Relaxed crystal structures

RbCu2VS4 (Ama2), relaxed in r2SCAN:
{"group": "Ama2", "cell": {"a": 7.404, "b": 18.397, "c": 5.391}, "sites": [["Rb", "4b", 0.25, 0.1826, 0], ["Cu", "4a", 0, 0, 0.2629], ["Cu", "4b", 0.25, 0.396, 0.2464], ["V", "4b", 0.25, 0.3934, 0.7468], ["S", "4b", 0.25, 0.2991, 0.5096], ["S", "4b", 0.25, 0.4927, 0.5137], ["S", "8c", 0.0095, 0.3942, 0.9814]]}

KZnScS3 (Cmcm), relaxed in r2SCAN:
{"group": "Cmcm", "cell": {"a": 3.814, "b": 14.154, "c": 10.073}, "sites": [["K", "4c", 0, 0.2556, 0.25], ["Zn", "4c", 0, 0.5367, 0.25], ["Sc", "4a", 0, 0, 0], ["S", "4c", 0, 0.9384, 0.25], ["S", "8f", 0, 0.3808, 0.5553]]}
